Relaxed structures: P6/mmm YCu5(0001) on P63/mmc Nb2GaC(0001)

3 cells of YCu5(0001) on 7 of Nb2GaC(0001), with [01-10] along [5-4-10]; the film is strained by −4.4% and −4.4% in the plane and +3.5% along its normal. The learned potential PET-MAD placed the film on the substrate, for up to three pairs of terminations. DFT then relaxed up to 6 Å on each side of the interface, with the rest of the substrate held and the rest of the film rigid, and the same atoms of each slab alone.

The interface (14 C, 45 Cu, 14 Ga, 28 Nb and 9 Y atoms), relaxed in r2SCAN+rVV10:
110
Lattice="-1.5631 8.122 0 -6.2523 -5.4146 0 0 0 38.4" pbc="T T F"
Ga -6.249 -3.614 7.268
Ga -4.686 -0.906 7.268
Ga -1.56 -0.906 7.268
Ga -6.249 1.801 7.268
Ga -3.123 1.801 7.268
Ga -4.686 4.508 7.268
Ga -1.56 4.508 7.268
Nb -6.254 -1.805 9.37
Nb -3.128 -1.805 9.37
Nb -4.691 0.902 9.37
Nb -1.565 0.902 9.37
Nb -6.254 3.61 9.37
Nb -3.128 3.61 9.37
Nb -1.565 6.317 9.37
C -4.692 -2.708 10.594
C -6.256 0 10.594
C -3.129 0 10.594
C -0.003 0 10.594
C -4.692 2.707 10.594
C -1.566 2.707 10.594
C -3.129 5.414 10.594
Nb -6.255 -3.61 11.82
Nb -4.692 -0.903 11.82
Nb -1.566 -0.903 11.82
Nb -6.255 1.805 11.82
Nb -3.129 1.805 11.82
Nb -4.692 4.512 11.82
Nb -1.566 4.512 11.82
Ga -6.252 -1.805 13.982
Ga -3.126 -1.805 13.982
Ga -4.689 0.902 13.982
Ga -1.563 0.902 13.982
Ga -6.252 3.61 13.982
Ga -3.126 3.61 13.982
Ga -1.563 6.317 13.982
Nb -1.559 -0.914 16.149
Nb -3.133 1.782 16.137
Nb -4.704 4.496 16.137
Nb -1.558 4.489 16.13
Nb -6.255 -3.64 16.164
Nb -4.696 -0.927 16.16
Nb -6.271 1.795 16.157
C -3.117 5.396 17.339
C -4.706 -2.709 17.406
C -6.251 -0.003 17.374
C -3.136 -0.012 17.387
C -4.72 2.702 17.362
C -1.558 2.688 17.37
C -1.562 8.105 17.44
Nb -3.149 3.596 18.531
Nb -6.274 -1.789 18.588
Nb -3.077 -1.826 18.56
Nb -4.697 0.925 18.557
Nb -1.588 0.898 18.59
Nb -6.23 3.644 18.636
Nb -1.578 6.275 18.592
Cu -1.492 -1.098 20.712
Cu -5.476 0.062 20.831
Cu -6.823 1.96 20.774
Cu -4.484 2.426 20.757
Cu -2.116 2.826 20.79
Cu -3.79 4.733 20.784
Cu -3.845 -1.608 20.947
Cu -0.443 1.057 20.861
Cu -6.056 -2.199 21.071
Y -2.986 0.616 22.596
Y -1.453 5.101 22.636
Y -6.05 4.212 22.82
Cu -2.451 -2.059 22.924
Cu -5.581 1.485 22.898
Cu -3.47 3.299 22.895
Cu -1.921 7.805 22.898
Cu -5.076 -1.162 23.032
Cu -0.92 2.362 23
Cu -6.107 -2.115 25.015
Cu -3.749 -1.647 25.005
Cu -1.407 -1.207 24.965
Cu -5.328 0.161 25.005
Cu -0.64 1.033 24.996
Cu -6.885 1.948 24.968
Cu -4.544 2.407 24.956
Cu -2.207 2.847 24.991
Cu -3.749 4.663 24.96
Cu -2.456 -2.109 27.049
Cu -5.582 1.5 27.049
Cu -0.893 2.403 27.049
Y -4.539 -3.915 27.09
Cu -5.062 -1.206 27.05
Cu -0.373 -0.304 27.05
Y -2.975 0.597 27.09
Cu -3.499 3.306 27.05
Y -1.413 5.109 27.09
Cu -6.1 -2.109 29.118
Cu -3.756 -1.658 29.116
Cu -1.411 -1.207 29.118
Cu -5.319 0.146 29.119
Cu -0.63 1.048 29.119
Cu -6.882 1.952 29.116
Cu -4.537 2.403 29.118
Cu -2.193 2.855 29.116
Cu -3.756 4.658 29.119
Y -4.543 -3.912 31.19
Cu -2.459 -2.109 31.174
Cu -5.062 -1.206 31.175
Cu -0.373 -0.303 31.175
Y -2.98 0.6 31.19
Cu -5.585 1.5 31.174
Cu -0.896 2.403 31.174
Cu -3.499 3.307 31.175
Y -1.417 5.112 31.19

The strained slab of P6/mmm YCu5(0001) alone (45 Cu and 9 Y atoms), relaxed in r2SCAN+rVV10:
54
Lattice="-1.5631 8.122 0 -6.2523 -5.4146 0 0 0 24" pbc="T T F"
Cu -6.113 -2.14 6.842
Cu -5.332 0.116 6.841
Cu -0.642 1.018 6.841
Cu -4.55 2.372 6.842
Cu -3.768 4.628 6.841
Cu -2.987 6.884 6.842
Cu -3.769 -1.689 6.851
Cu -6.895 1.92 6.851
Cu -2.206 2.823 6.851
Y -2.987 0.567 8.756
Y -6.113 4.177 8.756
Y -1.424 5.079 8.756
Cu -2.47 -2.139 8.882
Cu -5.066 -1.24 8.882
Cu -5.597 1.471 8.882
Cu -0.907 2.374 8.882
Cu -3.503 3.273 8.882
Cu -1.94 7.785 8.882
Cu -6.112 -2.141 10.927
Cu -3.768 -1.689 10.925
Cu -5.331 0.115 10.926
Cu -0.642 1.018 10.926
Cu -6.894 1.92 10.925
Cu -4.549 2.371 10.927
Cu -2.205 2.823 10.925
Cu -3.768 4.628 10.926
Cu -2.986 6.884 10.927
Cu -5.071 -1.238 12.984
Y -2.984 0.565 13.024
Cu -5.59 1.468 12.983
Cu -0.901 2.371 12.983
Cu -3.507 3.274 12.984
Y -6.11 4.175 13.024
Y -1.421 5.077 13.024
Cu -4.027 5.981 12.983
Cu -1.944 7.787 12.984
Cu -3.764 -1.69 15.05
Cu -6.89 1.92 15.05
Cu -2.201 2.823 15.05
Cu -6.109 -2.141 15.052
Cu -5.328 0.114 15.053
Cu -0.639 1.016 15.053
Cu -4.546 2.371 15.052
Cu -3.765 4.626 15.053
Cu -2.983 6.883 15.052
Cu -5.07 -1.238 17.109
Y -2.989 0.568 17.124
Cu -5.593 1.469 17.108
Cu -0.904 2.371 17.108
Cu -3.507 3.275 17.109
Y -6.115 4.178 17.124
Y -1.426 5.08 17.124
Cu -4.03 5.981 17.108
Cu -1.944 7.787 17.109

The interface (14 C, 45 Cu, 14 Ga, 28 Nb and 9 Y atoms), relaxed in r2SCAN+rVV10:
110
Lattice="-1.5631 8.122 0 -6.2523 -5.4146 0 0 0 38.4" pbc="T T F"
Ga -6.249 -3.614 7.187
Ga -4.686 -0.906 7.187
Ga -1.56 -0.906 7.187
Ga -6.249 1.801 7.187
Ga -3.123 1.801 7.187
Ga -4.686 4.508 7.187
Ga -1.56 4.508 7.187
Nb -6.254 -1.805 9.289
Nb -3.128 -1.805 9.289
Nb -4.691 0.902 9.289
Nb -1.565 0.902 9.289
Nb -6.254 3.61 9.289
Nb -3.128 3.61 9.289
Nb -1.565 6.317 9.289
C -4.692 -2.708 10.514
C -6.256 0 10.514
C -3.129 0 10.514
C -0.003 0 10.514
C -4.692 2.707 10.514
C -1.566 2.707 10.514
C -3.129 5.414 10.514
Nb -6.255 -3.61 11.739
Nb -4.692 -0.903 11.739
Nb -1.566 -0.903 11.739
Nb -6.255 1.805 11.739
Nb -3.129 1.805 11.739
Nb -4.692 4.512 11.739
Nb -1.566 4.512 11.739
Ga -6.252 -1.805 13.901
Ga -3.126 -1.805 13.901
Ga -4.689 0.902 13.901
Ga -1.563 0.902 13.901
Ga -6.252 3.61 13.901
Ga -3.126 3.61 13.901
Ga -1.563 6.317 13.901
Nb -6.255 -3.615 16.061
Nb -4.692 -0.912 16.068
Nb -1.569 -0.913 16.059
Nb -6.249 1.796 16.061
Nb -3.128 1.795 16.072
Nb -4.695 4.498 16.072
Nb -1.568 4.506 16.068
C -4.7 -2.713 17.297
C -6.252 0.007 17.29
C -3.12 0.002 17.299
C -0.002 -0.002 17.269
C -4.686 2.704 17.317
C -1.563 2.712 17.311
C -3.131 5.417 17.308
Nb -6.241 -1.782 18.505
Nb -3.138 -1.786 18.503
Nb -4.688 0.896 18.506
Nb -1.544 0.913 18.498
Nb -6.263 3.613 18.505
Nb -3.125 3.628 18.493
Nb -1.56 6.336 18.49
Cu -2.764 0.957 20.773
Cu -5.231 1.957 20.789
Cu -0.625 2.588 20.787
Cu -5.574 4.608 20.771
Cu -1.014 5.247 20.762
Cu -3.468 6.254 20.773
Y -4.683 -0.913 21.328
Y -7.801 2.701 21.327
Y -3.111 3.598 21.505
Cu -5.455 -3.164 23.011
Cu -3.108 -2.692 23.037
Cu -6.998 -1.375 23.04
Cu -2.333 -0.459 22.989
Cu -6.242 0.895 23.012
Cu -1.552 1.772 23.039
Cu -5.481 3.167 23.047
Cu -3.92 1.33 23.052
Cu -2.308 5.872 23.052
Cu -6.763 -2.731 25.089
Cu -7.284 -0.012 25.09
Cu -2.598 0.887 25.09
Cu -5.197 1.799 25.09
Cu -5.718 4.52 25.093
Cu -3.631 6.316 25.089
Y -4.683 -0.909 25.275
Y -7.8 2.696 25.265
Y -3.115 3.602 25.294
Cu -5.457 -3.167 27.2
Cu -7.022 -1.362 27.2
Cu -2.333 -0.46 27.2
Cu -6.239 0.894 27.2
Cu -3.894 1.346 27.2
Cu -1.55 1.797 27.2
Cu -5.459 3.15 27.2
Cu -4.676 5.407 27.2
Cu -2.331 5.858 27.2
Cu -6.754 -2.713 29.236
Cu -7.28 -0.004 29.235
Cu -2.591 0.898 29.235
Cu -5.191 1.8 29.236
Cu -5.717 4.508 29.235
Cu -3.628 6.312 29.236
Y -4.672 -0.907 29.377
Y -7.798 2.703 29.377
Y -3.109 3.606 29.377
Cu -5.458 -3.167 31.272
Cu -7.021 -1.36 31.268
Cu -2.331 -0.458 31.268
Cu -6.239 0.897 31.267
Cu -3.895 1.346 31.272
Cu -1.55 1.799 31.267
Cu -5.458 3.152 31.268
Cu -4.676 5.409 31.267
Cu -2.332 5.858 31.272

The strained slab of P6/mmm YCu5(0001) alone (45 Cu and 9 Y atoms), relaxed in r2SCAN+rVV10:
54
Lattice="-1.5631 8.122 0 -6.2523 -5.4146 0 0 0 24" pbc="T T F"
Cu -4.173 -3.612 6.848
Cu -6.748 -2.717 6.841
Cu -2.611 0.9 6.848
Cu -5.18 1.793 6.849
Cu -1.05 5.412 6.839
Cu -3.619 6.301 6.847
Y -4.678 -0.91 6.975
Y -7.807 2.701 6.962
Y -3.109 3.601 6.984
Cu -5.46 -3.161 8.92
Cu -7.021 -1.354 8.915
Cu -2.332 -0.452 8.914
Cu -6.241 0.901 8.912
Cu -3.894 1.357 8.93
Cu -1.55 1.804 8.92
Cu -5.461 3.158 8.92
Cu -4.68 5.416 8.917
Cu -2.332 5.862 8.925
Cu -6.758 -2.709 10.992
Y -4.678 -0.908 10.995
Cu -7.284 -0.004 10.989
Cu -2.593 0.897 10.991
Cu -5.194 1.797 10.99
Y -7.799 2.704 10.99
Y -3.116 3.607 11
Cu -5.723 4.516 10.991
Cu -3.634 6.316 10.99
Cu -5.457 -3.161 13.06
Cu -7.022 -1.357 13.06
Cu -2.333 -0.454 13.06
Cu -6.24 0.9 13.06
Cu -3.894 1.351 13.06
Cu -1.55 1.802 13.06
Cu -5.459 3.156 13.06
Cu -4.677 5.412 13.06
Cu -2.331 5.864 13.06
Cu -6.754 -2.707 15.096
Cu -7.281 0.001 15.095
Cu -2.591 0.904 15.095
Cu -5.191 1.805 15.096
Cu -5.718 4.514 15.095
Cu -3.628 6.318 15.096
Y -4.672 -0.901 15.237
Y -7.798 2.709 15.237
Y -3.109 3.611 15.237
Cu -5.458 -3.161 17.132
Cu -7.021 -1.354 17.128
Cu -2.332 -0.452 17.128
Cu -6.239 0.903 17.127
Cu -3.895 1.351 17.132
Cu -1.55 1.805 17.127
Cu -5.458 3.158 17.128
Cu -4.676 5.415 17.127
Cu -2.332 5.864 17.132

The interface (14 C, 45 Cu, 14 Ga, 28 Nb and 9 Y atoms), relaxed in r2SCAN+rVV10:
110
Lattice="-1.5631 8.122 0 -6.2523 -5.4146 0 0 0 38.4" pbc="T T F"
Nb -6.25 -3.61 7.352
Nb -4.686 -0.903 7.352
Nb -1.56 -0.903 7.352
Nb -6.25 1.804 7.352
Nb -3.123 1.804 7.352
Nb -4.686 4.512 7.352
Nb -1.56 4.512 7.352
C -4.686 -2.708 8.515
C -6.25 -0.001 8.515
C -3.123 -0.001 8.515
C -7.813 2.706 8.515
C -4.686 2.706 8.515
C -1.56 2.706 8.515
C -3.123 5.414 8.515
Nb -6.248 -1.805 9.726
Nb -3.122 -1.804 9.726
Nb -4.685 0.903 9.726
Nb -1.559 0.903 9.726
Nb -6.248 3.61 9.726
Nb -3.122 3.61 9.726
Nb -1.559 6.317 9.726
Ga -6.252 -3.61 11.889
Ga -4.689 -0.902 11.889
Ga -1.563 -0.902 11.889
Ga -6.252 1.805 11.889
Ga -3.126 1.805 11.889
Ga -4.689 4.512 11.889
Ga -1.563 4.512 11.889
Nb -3.123 -1.776 14.034
Nb -1.557 0.92 14.046
Nb -6.257 3.616 14.029
Nb -3.107 3.623 14.028
Nb -1.544 6.33 14.049
Nb -6.255 -1.782 14.055
Nb -4.689 0.903 14.052
C -4.701 -2.701 15.239
C -4.686 2.697 15.235
C -3.112 5.429 15.239
C -6.241 -5.402 15.277
C -6.252 0.003 15.332
C -3.121 -0.018 15.28
C -1.572 2.714 15.284
Nb -4.691 4.505 16.401
Nb -6.261 -3.593 16.492
Nb -4.675 -0.941 16.523
Nb -1.533 -0.915 16.474
Nb -6.237 1.831 16.518
Nb -3.148 1.775 16.47
Nb -1.604 4.503 16.527
Ga -4.67 -3.653 18.667
Ga -6.346 -1.615 18.684
Ga -4.813 0.766 18.674
Ga -1.595 0.934 18.704
Ga -3.781 3.212 18.667
Ga -3.96 5.925 18.667
Ga -1.34 6.298 18.671
Cu -4.665 4.525 20.649
Cu -6.241 -0.001 20.7
Cu -5.718 -2.77 20.766
Cu -4.06 1.836 20.758
Cu -2.639 6.368 20.769
Cu -1.549 0.908 21.016
Y -3.679 -0.89 21.103
Y -6.73 2.664 21.082
Y -2.032 3.658 21.134
Cu -4.396 -3.155 22.902
Cu -5.957 -1.34 22.917
Cu -5.194 0.919 22.899
Cu -4.407 3.173 22.892
Cu -3.631 5.421 22.904
Cu -1.277 5.869 22.918
Cu -1.28 -0.461 22.983
Cu -2.858 1.373 22.997
Cu -0.47 1.815 22.983
Cu -5.685 -2.687 25.004
Cu -6.229 0.012 24.985
Cu -1.538 0.914 25.023
Cu -4.159 1.822 25.001
Cu -4.663 4.524 24.978
Cu -2.567 6.313 25.005
Y -3.613 -0.89 25.141
Y -6.749 2.723 25.13
Y -2.054 3.615 25.15
Cu -4.401 -3.146 27.104
Cu -5.966 -1.342 27.105
Cu -1.277 -0.44 27.105
Cu -5.184 0.915 27.104
Cu -2.838 1.366 27.104
Cu -0.494 1.817 27.104
Cu -4.403 3.17 27.105
Cu -3.62 5.427 27.104
Cu -1.275 5.878 27.104
Cu -5.698 -2.692 29.14
Cu -6.224 0.016 29.14
Cu -1.535 0.918 29.14
Cu -4.135 1.82 29.14
Cu -4.662 4.528 29.14
Cu -2.572 6.332 29.14
Y -3.616 -0.886 29.281
Y -6.742 2.723 29.281
Y -2.053 3.626 29.281
Cu -4.402 -3.146 31.176
Cu -5.965 -1.34 31.173
Cu -1.276 -0.438 31.173
Cu -5.183 0.917 31.172
Cu -2.839 1.366 31.176
Cu -0.494 1.819 31.172
Cu -4.402 3.172 31.173
Cu -3.62 5.429 31.172
Cu -1.276 5.878 31.176
